Relaxed structures from a DFT study of an extra F atom in amorphous Ti37Al27C36

They can include metastable forms, forms that only their symmetry keeps from distorting, and reference structures, such as a clean host or a free molecule. Many lattices were held, and may come from another functional. Learned potentials proposed many of the starting structures, and made any amorphous part.

A cell of the glass after its guest was taken out (30 Al, 40 C and 40 Ti atoms), relaxed in r2SCAN:
110
Lattice="11.2865 0.076 -0.1078 0.0751 11.1126 0.0638 -0.1044 0.0649 10.8659" pbc="T T T"
C 1.615 0.311 -0.008
Ti 1.299 2.388 0.039
Ti 2.236 9.204 0.095
C 4.471 4.805 0.28
C 1.266 4.612 0.388
C 6.54 9.544 0.423
Ti 6.799 4.918 0.464
Ti 9.368 1.374 0.654
Ti 10.296 4.406 0.698
C 10.062 10.556 0.703
Ti 6.464 0.472 0.79
Al 3.443 6.557 0.792
Ti 10.754 8.551 1.004
Al 3.344 0.624 1.111
C 1.497 7.435 1.136
Al 2.92 3.787 1.62
C 6.82 6.602 1.596
Al 7.625 8.438 1.673
Ti 4.586 9.105 1.819
Ti 0.686 10.886 1.987
C 10.209 2.918 2.072
C 2.737 10.091 2.108
C 8.06 1.128 2.246
Ti 1.044 5.781 2.185
Al 8.74 6.039 2.158
Al 8.024 3.202 2.296
Ti 5.225 4.881 2.551
C 4.293 6.638 2.601
Ti 9.114 10.325 2.602
Al 0.854 2.639 2.798
Al 4.964 1.807 2.943
C 11.026 9.227 2.925
Ti 1.837 8.443 3.082
C 4.031 7.747 3.354
Ti 9.948 1.506 3.637
C 0.682 0.759 3.684
Ti 6.241 7.26 3.664
Ti 10.099 4.364 3.842
Al 10.641 7.504 3.878
C 8.947 6.338 4.093
C 1.282 6.582 4.106
Ti 2.759 11.134 4.057
Ti 7.433 1.311 4.199
Al 5.893 10.257 4.156
Al 3.136 3.054 4.387
C 8.609 3.051 4.492
Ti 3.537 5.988 4.53
C 5.748 5.505 4.648
C 9.008 10.782 4.597
Ti 11.19 10.121 4.762
Al 1.16 4.784 5.017
Ti 7.654 4.945 5.135
Ti 4.037 8.645 5.144
C 1.998 9.397 5.055
C 6.25 8.496 5.332
Al 0.762 1.756 5.371
Ti 8.36 8.796 5.373
C 4.489 10.543 5.685
C 2.658 1.538 5.769
Al 5.164 4.017 5.789
C 10.513 8.238 5.848
Ti 4.779 1.333 5.951
C 10.758 4.781 5.974
Al 9.673 6.423 6.007
Ti 1.419 7.625 5.973
Al 8.67 0.164 6.387
Ti 9.866 2.911 6.385
C 3.602 7.073 6.365
Ti 5.752 6.791 6.49
C 7.874 6.314 6.805
Ti 2.651 10.554 6.776
Al 7.156 2.619 6.889
Ti 6.09 9.758 6.996
C 2.933 1.524 7.187
Al 2.955 5.369 7.16
Al 11.206 0.494 7.337
C 8.164 9.603 7.43
Ti 10.141 9.138 7.745
Al 0.171 5.122 7.887
Al 1.399 2.724 8.022
Al 4.09 2.992 8.045
Al 7.61 7.759 8.201
Ti 8.209 4.904 8.292
C 1.639 6.459 8.403
Ti 3.708 7.712 8.45
C 5.681 8.241 8.383
Al 1.373 8.637 8.372
Al 9.055 1.265 8.631
Al 5.976 0.958 8.774
C 2.971 9.729 8.784
Al 5.303 5.157 8.992
Ti 2.804 0.696 9.245
Al 10.356 3.323 9.231
C 10.074 5.37 9.349
C 2.723 2.767 9.618
C 7.084 5.974 9.59
Ti 2.628 4.752 9.735
C 10.121 8.276 9.825
C 0.111 8.829 9.807
Ti 4.87 9.874 9.785
C 7.703 0.879 10.016
Al 7.351 2.858 10.02
Al 11.194 10.937 10.011
Ti 0.476 6.603 10.172
Ti 8.336 9.888 10.233
C 4.632 0.719 10.362
Ti 8.861 6.805 10.388
Ti 6.032 7.645 10.497
Ti 4.526 2.794 10.691
C 4.035 8.234 10.82

A cell of the glass after its guest was taken out (30 Al, 40 C and 40 Ti atoms), relaxed in r2SCAN:
110
Lattice="11.2865 0.076 -0.1078 0.0751 11.1126 0.0638 -0.1044 0.0649 10.8659" pbc="T T T"
C 1.62 0.377 0.046
Ti 1.397 2.51 0.148
C 4.592 4.943 0.126
Ti 2.211 9.227 0.099
C 1.234 4.679 0.334
Ti 6.782 4.945 0.419
C 6.502 9.525 0.385
Ti 9.36 1.4 0.661
Ti 10.343 4.444 0.73
C 10.066 10.589 0.717
Ti 6.451 0.445 0.774
Al 3.374 6.635 0.774
Ti 10.736 8.58 1.002
Al 3.406 0.584 1.127
C 1.41 7.482 1.143
C 6.806 6.592 1.64
Al 7.615 8.447 1.623
Al 3.138 3.849 1.776
Ti 4.585 8.977 1.814
Ti 0.707 10.916 2
C 10.243 2.925 2.06
C 2.764 10.05 2.111
C 8.058 1.146 2.239
Ti 1.224 5.766 2.242
Al 8.738 6.048 2.157
Al 8.01 3.227 2.302
Ti 5.391 5.016 2.625
C 3.415 5.776 2.553
Ti 9.104 10.338 2.613
Al 4.995 1.971 2.901
Al 0.883 2.769 2.869
C 11.014 9.242 2.933
C 4.049 7.19 2.955
Ti 1.776 8.436 3.048
Ti 9.985 1.536 3.628
C 0.738 0.809 3.673
Ti 6.415 7.241 3.692
Ti 10.101 4.409 3.844
Al 10.607 7.536 3.898
Ti 2.807 11.085 4.045
C 8.874 6.43 4.104
Al 5.914 10.227 4.079
Ti 7.45 1.32 4.203
C 1.191 6.591 4.16
Al 3.176 3.017 4.521
C 8.631 3.053 4.486
Ti 3.491 5.915 4.595
C 9.023 10.827 4.606
C 5.75 5.5 4.665
Ti 11.189 10.14 4.775
Ti 4.061 8.547 4.92
C 2.021 9.372 5.014
Al 1.129 4.764 5.084
Ti 7.668 4.931 5.155
C 6.258 8.484 5.3
Al 0.797 1.715 5.404
Ti 8.362 8.824 5.365
C 4.479 10.465 5.588
C 2.692 1.49 5.797
Al 5.21 4.018 5.86
C 10.501 8.274 5.876
Ti 4.816 1.27 5.952
C 10.703 4.822 6.003
Al 9.645 6.467 6.024
Ti 1.449 7.631 5.959
Al 8.648 0.172 6.408
Ti 9.936 2.931 6.407
C 3.595 7.13 6.351
Ti 5.733 6.788 6.474
C 7.857 6.306 6.819
Ti 2.688 10.499 6.761
Al 7.207 2.607 6.865
Ti 6.049 9.734 6.945
C 2.955 1.468 7.213
Al 2.957 5.396 7.187
C 8.132 9.603 7.42
Al -0.066 0.399 7.468
Ti 10.104 9.151 7.753
Al 0.155 5.145 7.909
Al 1.394 2.732 8.044
Al 4.085 2.975 8.062
Al 7.584 7.756 8.194
Ti 8.211 4.902 8.29
C 1.629 6.478 8.399
Ti 3.687 7.743 8.444
C 5.662 8.257 8.381
Al 1.349 8.657 8.369
Al 9.069 1.302 8.643
Al 5.991 0.965 8.755
C 2.953 9.742 8.794
Al 5.32 5.161 8.945
Ti 2.773 0.723 9.263
Al 10.383 3.335 9.286
C 10.077 5.377 9.368
C 2.73 2.811 9.637
C 7.114 5.999 9.571
Ti 2.654 4.808 9.764
C 10.12 8.299 9.825
C 0.095 8.875 9.806
Ti 4.859 9.895 9.767
C 7.701 0.878 10.011
Al 7.34 2.856 10.027
Al 11.211 10.992 10.034
Ti 0.491 6.624 10.209
Ti 8.348 9.901 10.227
C 4.636 0.742 10.342
Ti 8.873 6.817 10.376
Ti 5.976 7.614 10.473
Ti 4.547 2.835 10.72
C 4.006 8.259 10.801

A cell of the glass with one added F atom (30 Al, 40 C, 1 F and 40 Ti atoms), relaxed in r2SCAN:
111
Lattice="11.2547 -0.2421 0.0529 -0.2423 11.3193 0.2202 0.0517 0.2274 10.7646" pbc="T T T"
Ti 7.415 0.143 0.147
Al 4.613 4.118 0.147
Ti 10.614 7.98 0.215
C 7.935 5.68 0.508
C 9.389 5.994 0.545
C 9.227 1.6 0.557
Al -0.111 5.285 0.601
Ti -0.001 2.476 0.794
Ti 9.858 10.791 0.776
Al 3.283 1.771 0.9
Al 3.937 6.586 0.854
Ti 8.777 3.854 1.049
Ti 5.757 8.698 1.097
C 8.822 8.98 1.079
Ti 6.171 2.202 1.271
Al 1.39 10.979 1.379
Al 3.039 8.9 1.649
C 5.919 10.593 1.812
Al 1.988 4.086 1.936
C 0.096 0.735 1.999
Ti 6.264 5.462 2.097
Al 1.462 6.842 2.057
Ti 8.52 7.089 2.066
C 6.669 0.407 2.321
C 9.662 9.038 2.251
C 7.469 3.326 2.452
C 6.676 7.661 2.709
Ti 7.591 9.736 2.836
Ti 4.19 11.03 2.899
Ti 8.811 1.324 2.999
C 10.932 1.315 3.14
Ti 4.201 3.13 3.129
C 6.285 3.46 3.234
Ti 1.798 1.46 3.411
Al 10.917 4.911 3.396
Al 3.61 5.717 3.456
Al 10.76 7.774 3.472
Al 4.869 7.989 3.497
C 9.398 6.326 3.824
Ti 10.33 10.466 3.759
C 4.011 1.257 3.982
Ti 8.42 4.288 4.021
Al 1.69 9.91 4.051
Ti 6.33 1.447 4.223
C 3.233 0.151 4.523
C 8.359 10.725 4.525
Ti 7.152 6.971 4.685
Al 1.907 4.098 4.757
C 8.605 2.26 4.88
C 3.848 4.333 4.962
Ti 10.79 2.076 5.096
Ti 5.854 4.418 5.077
Al 1.672 7.296 5.079
C 8.771 9.598 5.325
C 1.578 2.245 5.356
C 5.412 8.258 5.353
Ti 3.913 9.763 5.626
Ti 6.624 9.874 5.649
Ti 3.624 2.16 5.809
C 7.691 5.196 5.776
Al 9.414 6.392 5.849
Ti 4.257 6.672 5.946
Al 10.815 9.07 5.96
Ti 1.607 0.236 6.147
C 6.115 0.359 6.198
Ti 8.695 0.447 6.174
Al -0.055 4.981 6.193
C 10.729 0.281 6.52
C 6.259 7.816 6.454
Ti 8.61 3.433 6.647
Al 6.176 2.3 6.735
C 5.199 10.556 7.099
C 10.512 3.141 7.205
Ti 8.391 8.534 7.258
Al 2.208 8.623 7.291
Ti 1.305 2.867 7.425
Al 4.407 4.316 7.415
Al 2.065 5.717 7.423
Ti 6.641 5.951 7.447
C 0.177 0.899 7.63
C 2.888 1.248 7.606
C 7.829 1.98 7.802
Ti 11.125 7.172 7.839
Al 3.454 10.795 8.098
C 8.363 10.434 8.241
Ti 6.759 0.137 8.324
Ti 5.576 8.727 8.343
F 8.132 4.715 8.398
Ti 10.457 10.177 8.647
Al 4.102 6.465 8.849
C 7.266 7.502 8.807
Al 4.094 2.081 8.932
Al 10.99 4.346 8.855
Ti 9.68 1.798 8.996
C 5.454 4.915 9.116
C 9.867 8.196 9.069
Ti 1.464 0.913 9.218
Ti 6.837 3.037 9.324
Ti 8.945 6.362 9.332
C 8.705 11.119 9.502
C 0.579 2.821 9.555
Al 1.714 6.806 9.923
C 5.724 1.425 9.954
Al 2.149 3.983 9.963
Ti 8.02 9.152 9.952
Al 1.996 9.503 9.961
C 6.09 9.941 10.042
Al 6.355 6.428 10.222
C 0.335 10.495 10.512
C 8.234 2.48 10.629
Ti 4.393 11.06 10.75

A cell of the glass after its guest was taken out (30 Al, 40 C and 40 Ti atoms), relaxed in r2SCAN:
110
Lattice="11.2547 -0.2421 0.0529 -0.2423 11.3193 0.2202 0.0517 0.2274 10.7646" pbc="T T T"
Al 4.614 4.102 0.107
Ti 7.4 0.13 0.159
C 7.946 5.675 0.505
C 9.391 5.989 0.54
C 9.234 1.606 0.574
Al 11.142 5.031 0.656
Ti -0.003 2.46 0.806
Al 3.952 6.568 0.833
Ti 9.867 10.784 0.78
Al 3.29 1.786 0.888
Ti 8.776 3.841 1.032
Ti 5.766 8.698 1.105
C 8.831 8.97 1.088
Ti 6.184 2.219 1.282
Al 1.41 10.979 1.355
Al 3.043 8.889 1.649
C 5.936 10.576 1.839
Al 1.985 4.093 1.932
C 0.135 0.719 1.999
Al 1.46 6.847 2.038
Ti 6.274 5.465 2.089
Ti 8.539 7.075 2.08
C 6.67 0.41 2.321
C 9.671 9.036 2.261
C 7.482 3.343 2.463
C 6.685 7.648 2.707
Ti 7.61 9.726 2.862
Ti 4.196 11.023 2.897
Ti 8.812 1.333 3.02
C 10.934 1.296 3.133
Ti 4.205 3.136 3.12
C 6.287 3.465 3.231
Ti 1.808 1.456 3.406
Al 10.931 4.937 3.418
Al 3.617 5.726 3.458
Al 10.755 7.775 3.502
Al 4.882 7.988 3.501
Ti 10.337 10.474 3.771
C 9.394 6.327 3.862
C 4.021 1.264 3.968
Ti 8.425 4.308 4.041
Al 1.699 9.887 4.073
Ti 6.324 1.441 4.226
C 3.239 0.162 4.513
C 8.366 10.751 4.538
Al 1.92 4.094 4.738
Ti 7.179 7 4.696
C 8.614 2.278 4.897
C 3.855 4.335 4.958
Ti 10.802 2.073 5.099
Ti 5.856 4.444 5.061
Al 1.625 7.194 5.062
C 8.752 9.581 5.295
C 1.595 2.247 5.35
C 5.418 8.287 5.354
Ti 3.937 9.799 5.625
Ti 6.634 9.9 5.673
Ti 3.642 2.151 5.808
C 7.682 5.178 5.838
Al 9.377 6.348 5.923
Ti 4.257 6.701 5.956
Al 10.793 9.078 5.974
Ti 1.622 0.236 6.135
C 6.111 0.389 6.21
Ti 8.697 0.47 6.18
Al -0.024 4.985 6.168
C 10.744 0.232 6.481
C 6.258 7.838 6.452
Al 6.198 2.334 6.74
Ti 8.648 3.465 6.677
C 10.554 3.108 7.143
C 5.204 10.578 7.115
Al 2.126 8.701 7.173
Ti 8.386 8.522 7.265
Ti 1.303 2.879 7.409
Al 4.383 4.321 7.375
Al 2.061 5.728 7.457
Ti 6.616 5.965 7.455
C 0.169 0.884 7.598
C 2.885 1.249 7.613
C 7.833 2.031 7.817
Ti 11.127 7.164 7.845
Al 3.449 10.788 8.104
C 8.346 10.439 8.24
Ti 6.754 0.164 8.335
Ti 5.587 8.743 8.36
Ti 10.44 10.176 8.643
Al 10.85 4.313 8.812
C 7.267 7.49 8.802
Al 4.106 2.084 8.922
Al 4.118 6.457 8.852
Ti 9.636 1.819 9.044
C 5.493 4.883 9.069
C 9.845 8.183 9.057
Ti 1.44 0.921 9.194
Ti 6.845 3.061 9.346
Ti 8.951 6.318 9.313
C 0.546 2.836 9.545
C 8.689 11.119 9.507
Al 1.711 6.795 9.937
Al 1.977 9.486 9.938
C 5.727 1.423 9.97
Al 2.106 4.006 9.954
Ti 8.021 9.145 9.957
C 6.087 9.942 10.048
Al 6.385 6.378 10.195
C 0.326 10.49 10.502
C 8.196 2.444 10.678
Ti 4.372 11.05 10.749
Ti 10.656 8.186 10.954

A cell of the glass after its guest was taken out (30 Al, 40 C and 40 Ti atoms), relaxed in r2SCAN:
110
Lattice="11.2547 -0.2421 0.0529 -0.2423 11.3193 0.2202 0.0517 0.2274 10.7646" pbc="T T T"
Ti 7.39 0.034 0.143
C 9.249 1.598 0.581
C 7.95 5.81 0.566
C 9.399 6.027 0.582
Ti 9.902 10.794 0.746
Al 3.253 1.768 0.849
Ti 0.002 2.46 0.788
Ti 8.74 3.846 0.769
Al 3.923 6.493 0.84
Al 11.123 5.03 0.856
Ti 5.755 8.652 1.101
C 8.863 9.01 1.096
Ti 6.19 2.228 1.231
Al 1.422 10.97 1.375
Al 3.027 8.857 1.601
C 5.88 10.541 1.798
Al 2.041 4.099 1.895
C 0.15 0.701 2.016
Ti 6.305 5.459 2.043
Al 1.464 6.874 2.077
Ti 8.546 7.15 2.112
C 6.62 0.403 2.232
C 9.639 9.073 2.311
C 7.549 3.397 2.366
C 6.66 7.654 2.724
Ti 4.127 11.003 2.842
Ti 8.78 1.416 2.914
Ti 7.571 9.773 2.868
C 10.931 1.355 3.063
Ti 4.245 3.115 3.093
C 6.361 3.409 3.174
Ti 1.822 1.474 3.373
Al 3.654 5.696 3.519
Al 10.742 7.862 3.527
Al 4.848 8 3.509
Al 11.017 5.049 3.599
C 4.031 1.25 3.924
C 9.404 6.371 3.861
Ti 10.276 10.619 3.943
Ti 8.485 4.242 4.026
Al 1.726 9.852 4.045
Ti 6.318 1.267 4.216
C 3.213 0.175 4.476
C 8.229 10.801 4.548
Ti 7.15 6.992 4.7
Al 1.949 4.131 4.839
C 8.645 2.31 4.905
Ti 10.812 2.097 4.979
C 3.902 4.297 5.046
Ti 5.919 4.364 5.005
Al 1.516 7.046 5.12
C 8.62 9.578 5.243
C 1.599 2.259 5.307
C 5.337 8.265 5.388
Ti 3.952 9.854 5.624
C 7.707 5.174 5.747
Ti 6.58 9.884 5.713
Ti 3.631 2.087 5.786
Al 9.417 6.37 5.869
C 10.793 -0.02 6.011
Ti 4.241 6.66 6.035
Al 10.762 9.091 5.981
Ti 1.605 0.23 6.084
C 5.948 0.348 6.19
Ti 8.784 0.528 6.186
Al 11.155 4.644 6.315
C 6.234 7.814 6.438
Al 6.243 2.287 6.681
Ti 8.623 3.617 6.826
C 10.955 0.9 7.117
Al 2.125 8.672 7.13
C 5.127 10.553 7.192
Al 4.343 4.261 7.266
Ti 8.387 8.55 7.265
Ti 1.149 2.77 7.355
Ti 6.734 5.923 7.433
Al 1.996 5.628 7.513
C 2.79 1.305 7.628
C 7.875 1.891 7.731
Ti 11.106 7.184 7.815
Al 3.34 10.804 8.085
C 8.426 10.445 8.249
Ti 6.782 0.073 8.295
Ti 5.564 8.663 8.369
C 7.854 4.694 8.562
Ti 10.505 10.26 8.604
C 7.291 7.537 8.778
Al 4.159 2.126 8.904
Al 4.043 6.425 8.896
Al 10.954 4.369 9.003
C 9.886 8.25 9.04
Ti 9.632 1.806 9.057
C 8.982 4.1 9.107
Ti 6.936 2.892 9.268
Ti 8.948 6.35 9.317
Ti 1.649 0.991 9.387
C 0.48 2.773 9.431
C 8.735 11.089 9.534
C 5.707 1.303 9.909
Al 2.142 3.913 9.904
Al 1.595 6.743 9.922
Al 1.965 9.459 9.894
Ti 8.064 9.137 9.963
C 6.098 9.886 10.028
Al 6.384 6.467 10.207
C 0.363 10.507 10.499
Ti 4.376 11.012 10.713
C 8.104 2.249 10.762
Al 4.661 4.318 10.842
Ti 10.693 8.216 10.93

A cell of the glass after its guest was taken out (30 Al, 40 C and 40 Ti atoms), relaxed in r2SCAN:
110
Lattice="11.2547 -0.2421 0.0529 -0.2423 11.3193 0.2202 0.0517 0.2274 10.7646" pbc="T T T"
Al 4.559 4.093 0.147
Ti 7.413 0.071 0.152
Ti 10.594 7.934 0.24
C 9.21 1.547 0.583
C 7.901 5.786 0.584
C 9.354 5.987 0.59
Al 11.096 5.035 0.689
Ti -0.029 2.484 0.772
Al 3.918 6.539 0.825
Ti 9.861 10.776 0.788
Al 3.23 1.755 0.883
Ti 8.69 3.857 0.899
Ti 5.75 8.671 1.104
C 8.788 8.984 1.095
Ti 6.152 2.188 1.228
Al 1.376 10.943 1.422
Al 3.018 8.854 1.638
C 5.878 10.577 1.806
Al 1.998 4.105 1.903
C 0.089 0.732 1.992
Ti 6.239 5.451 2.061
Al 1.45 6.821 2.072
Ti 8.491 7.129 2.109
C 6.648 0.398 2.299
C 9.63 9.051 2.267
C 7.444 3.382 2.373
C 6.632 7.664 2.739
Ti 7.553 9.765 2.873
Ti 4.135 10.991 2.872
Ti 8.753 1.325 2.953
C 10.899 1.334 3.092
Ti 4.186 3.094 3.115
C 6.274 3.419 3.185
Ti 1.759 1.457 3.42
Al 10.906 4.948 3.474
Al 3.654 5.696 3.494
Al 10.737 7.778 3.482
Al 4.825 8.018 3.527
Ti 10.301 10.476 3.746
C 9.368 6.329 3.841
C 3.963 1.22 3.935
Ti 8.392 4.266 4.01
Al 1.682 9.875 4.083
Ti 6.299 1.365 4.231
C 3.179 0.137 4.518
C 8.352 10.795 4.545
Ti 7.093 6.969 4.698
Al 1.91 4.079 4.757
C 8.498 2.296 4.864
Ti 10.709 2.368 4.885
C 3.836 4.304 5.026
Ti 5.846 4.369 5.027
Al 1.62 7.194 5.119
C 1.523 2.218 5.334
C 5.368 8.272 5.395
C 8.796 9.694 5.351
C 7.639 5.19 5.742
Ti 3.919 9.795 5.651
Ti 6.639 9.879 5.658
Ti 3.587 2.073 5.774
Al 9.363 6.377 5.854
Al 10.838 9.025 5.943
Ti 4.237 6.684 6.032
Ti 1.563 0.232 6.189
C 6.011 0.335 6.158
Ti 8.745 0.624 6.175
Al -0.071 4.973 6.206
C 6.261 7.82 6.452
Al 6.144 2.282 6.716
Ti 8.504 3.62 6.825
C 10.542 1.562 6.952
C 5.184 10.546 7.148
C 10.478 3.036 7.16
Al 4.239 4.251 7.247
Al 2.187 8.591 7.298
Ti 8.429 8.586 7.267
Ti 1.318 2.837 7.379
Ti 6.701 5.925 7.439
Al 2.001 5.697 7.503
C 2.86 1.24 7.635
C 0.092 0.898 7.683
C 7.804 1.903 7.742
Ti 11.091 7.123 7.841
Al 3.416 10.775 8.115
C 8.473 10.45 8.241
Ti 6.805 0.07 8.305
Ti 5.562 8.668 8.341
C 7.942 4.667 8.58
C 7.267 7.52 8.785
Ti 10.567 10.134 8.752
Al 4.141 2.129 8.925
Al 10.847 4.282 8.868
Al 4.066 6.401 8.875
Ti 9.63 1.689 9.019
C 9.865 8.161 9.071
Ti 1.552 0.986 9.316
Ti 6.936 2.966 9.255
Ti 8.845 6.299 9.331
C 0.545 2.839 9.519
C 8.735 11.058 9.544
C 5.712 1.345 9.928
Al 2.143 4.001 9.903
Al 1.662 6.81 9.942
Ti 8.039 9.118 9.947
Al 1.99 9.486 9.956
C 6.101 9.897 10.04
Al 6.341 6.473 10.235
C 0.361 10.497 10.542
C 8.181 2.356 10.661
Ti 4.41 11.034 10.732

A cell of the glass after its guest was taken out (30 Al, 40 C and 40 Ti atoms), relaxed in r2SCAN:
110
Lattice="11.2547 -0.2421 0.0529 -0.2423 11.3193 0.2202 0.0517 0.2274 10.7646" pbc="T T T"
Ti 7.571 -0.112 0.212
Ti 10.618 7.959 0.219
C 9.254 1.492 0.516
Ti 8.704 3.807 0.638
C 7.945 5.777 0.6
C 9.394 6.005 0.592
Al 3.307 1.764 0.813
Ti -0.022 2.465 0.766
Al 11.107 5.012 0.808
Ti 9.979 10.774 0.773
Al 3.995 6.483 0.87
Ti 5.81 8.689 1.128
C 8.698 9.103 1.063
Ti 6.194 2.083 1.227
Al 1.467 10.931 1.344
Al 3.063 8.802 1.549
C 0.2 0.675 1.949
Al 1.99 4.062 1.928
C 5.889 10.644 1.851
Ti 6.339 5.387 2.05
Al 1.501 6.806 2.095
Ti 8.51 7.171 2.062
C 9.626 9.086 2.19
C 7.537 3.384 2.309
C 6.811 0.373 2.358
C 6.657 7.662 2.734
Ti 8.765 1.438 2.794
Ti 4.042 10.98 2.777
C 10.916 1.262 3.027
Ti 7.601 9.752 3.013
Ti 4.271 3.089 3.068
C 6.377 3.402 3.159
Ti 1.8 1.437 3.36
Al 10.742 7.796 3.399
Al 3.659 5.726 3.537
Al 4.877 8.044 3.549
Al 11.02 4.987 3.576
C 9.42 6.311 3.77
Ti 10.301 10.466 3.776
C 3.999 1.231 3.892
Ti 8.452 4.273 4.005
Al 1.758 9.851 4.079
Ti 6.33 1.341 4.245
C 3.187 0.174 4.472
Ti 7.312 7.19 4.7
C 8.595 2.286 4.778
Ti 10.769 2.321 4.803
Al 1.964 4.041 4.765
C 8.484 10.609 4.841
C 3.902 4.25 4.952
Ti 5.915 4.47 4.981
C 8.613 9.164 5.033
Al 1.502 6.971 5.114
C 1.566 2.195 5.295
C 5.525 8.446 5.39
Ti 4.115 9.994 5.614
Ti 3.644 2.068 5.784
C 7.756 5.153 5.842
Al 9.501 6.305 5.803
Al 10.88 8.891 5.892
Ti 4.305 6.831 6.009
Ti 1.539 0.223 6.115
Ti 6.868 9.958 6.056
C 5.888 0.39 6.161
Ti 8.741 0.825 6.192
Al 0.039 4.928 6.246
C 6.293 7.859 6.48
Al 6.239 2.388 6.64
C 10.6 1.438 6.806
Ti 8.783 3.695 6.939
Al 2.176 8.71 6.967
Ti 1.161 2.758 7.32
Al 4.423 4.338 7.259
Ti 8.512 8.296 7.275
C 5.185 10.634 7.274
Ti 6.637 5.934 7.438
Al 2.105 5.598 7.527
C 2.797 1.237 7.574
C 0.079 0.904 7.654
C 7.814 2.009 7.726
Ti -0.045 7.334 7.816
C 8.297 10.323 7.953
Al 3.351 10.772 8.102
Ti 6.763 0.237 8.36
Ti 5.652 8.723 8.39
Ti 10.457 10.088 8.62
Al 4.088 2.123 8.79
Al 4.146 6.437 8.844
C 7.313 7.395 8.782
C 8.877 4.154 9.048
Al 10.895 4.337 8.953
C 5.517 4.851 9.033
Ti 9.622 1.789 9.06
C 9.899 8.124 9.056
Ti 1.457 0.922 9.238
C 8.647 11.027 9.233
Ti 6.986 3.112 9.267
Ti 8.984 6.22 9.35
C 0.477 2.812 9.454
Al 1.933 9.346 9.784
C 5.668 1.465 9.912
Al 2.128 3.857 9.92
Ti 8.071 9.087 9.881
Al 1.722 6.649 10.006
C 6.136 9.918 10.046
Al 6.397 6.354 10.193
C 0.397 10.445 10.468
C 8.081 2.147 10.729
Ti 4.488 11.075 10.714
Al 4.74 4.275 10.831

A cell of the glass with one added F atom (30 Al, 40 C, 1 F and 40 Ti atoms), relaxed in r2SCAN:
111
Lattice="11.3664 -0.0949 0.0507 -0.0929 10.8277 -0.1301 0.0489 -0.1298 11.0507" pbc="T T T"
Al 2.417 10.417 -0.069
Al 2.759 7.528 -0.034
Al 0.269 8.824 -0.043
Al 9.723 6.937 0.15
C 10.321 1.627 0.238
Al 8.595 9.288 0.166
Al 6.498 0.699 0.276
Al 2.182 2.348 0.522
Al 9.231 4.508 0.626
Ti 6.874 3.679 1.025
Al 4.824 8.886 1.059
C 5.454 2.197 1.223
Al 8.735 1.402 1.511
Ti 7.071 6.914 1.59
C 5.583 5.198 1.717
Ti 0.613 6.704 1.658
Ti 11.119 0.02 1.841
Ti 4.329 0.587 1.905
Ti 11.04 2.863 1.965
C 0.231 8.915 2.019
Ti 4.273 3.511 2.197
Ti 2.298 9.037 2.232
Ti 6.981 9.965 2.347
Ti 3.997 6.541 2.409
C 9.114 10.549 2.542
Al 1.958 4.555 2.564
C 5.923 8.223 2.607
Ti 9.646 8.49 2.647
C 0.005 4.883 2.786
Al 2.157 1.666 2.891
Al 6.39 2.143 3.174
Al 9.059 5.991 3.228
C 1.926 7.062 3.193
C 0.219 1.478 3.309
Al 8.615 3.381 3.364
C 5.771 0.344 3.471
C 2.913 10.706 3.458
Ti 6.207 5.064 3.685
C 10.35 4.352 3.795
C 8.55 9.967 3.799
Ti 4.637 9.479 3.986
Al 0.515 8.505 4.069
C 5.077 3.362 4.214
Ti 9.734 0.938 4.415
C 4.699 6.467 4.354
C 10.153 7.293 4.415
C 2.478 9.657 4.404
Ti 0.637 5.98 4.497
Ti 7.064 7.713 4.543
Ti 0.676 3.138 4.58
Ti 4.24 1.455 4.666
Ti 1.043 0.241 4.839
C 8.056 2.159 4.88
Ti 3.352 4.448 4.926
Ti 2.927 7.552 4.964
Ti 6.973 0.059 5.212
C 5.006 7.684 5.159
C 10.602 4.403 5.335
C 7.371 5.681 5.634
Ti 9.567 9.082 5.573
Ti 6.611 3.423 5.741
C 2.142 1.741 5.789
C 5.006 -0.109 6.046
C 2.025 5.957 6.046
Ti 9.604 6.077 6.071
C 10.719 0.126 6.213
C 2.015 3.108 6.233
C 7.436 8.976 6.196
C 7.97 1.616 6.26
Ti 5.291 5.958 6.325
Ti 9.331 3.234 6.551
C 3.257 5.625 6.638
Ti 5.394 8.865 6.797
Ti 3.166 0.091 6.92
C 7.854 4.921 6.888
Al 0.769 7.541 6.875
Ti 0.596 4.673 7.125
Al 5.543 1.521 7.219
Ti 0.432 1.81 7.167
Al 9.077 0.361 7.279
Ti 7.576 7.151 7.353
C 8.285 9.263 7.383
Al 0.329 10.025 7.439
Ti 3.261 3.44 7.925
C 10.806 6.341 7.867
C 5.636 6.86 8.132
C 10.528 3.159 8.243
C 4.017 1.417 8.499
Ti 3.602 6.151 8.619
Ti 9.834 8.169 8.604
Al 2.536 8.819 8.62
Ti 6.403 4.622 8.712
Ti 9.413 5.026 8.794
F 8.554 0.973 8.897
C 1.81 4.749 8.948
Al 7.285 9.563 9.114
Al 2.147 1.19 9.169
Al 4.634 10.628 9.32
C 4.453 4.426 9.519
Ti 0.662 6.36 9.535
Al 5.115 8.105 9.596
Al 9.413 2.295 9.704
Ti 0.459 3.505 9.846
C 6.87 3.013 10.011
Al 7.522 6.826 9.959
Al 11.174 0.054 10.11
C 8.061 3.729 10.061
Ti 4.937 2.5 10.205
C 10.808 5.083 10.716
Al 2.796 4.618 10.802
Al 5.196 5.721 10.955
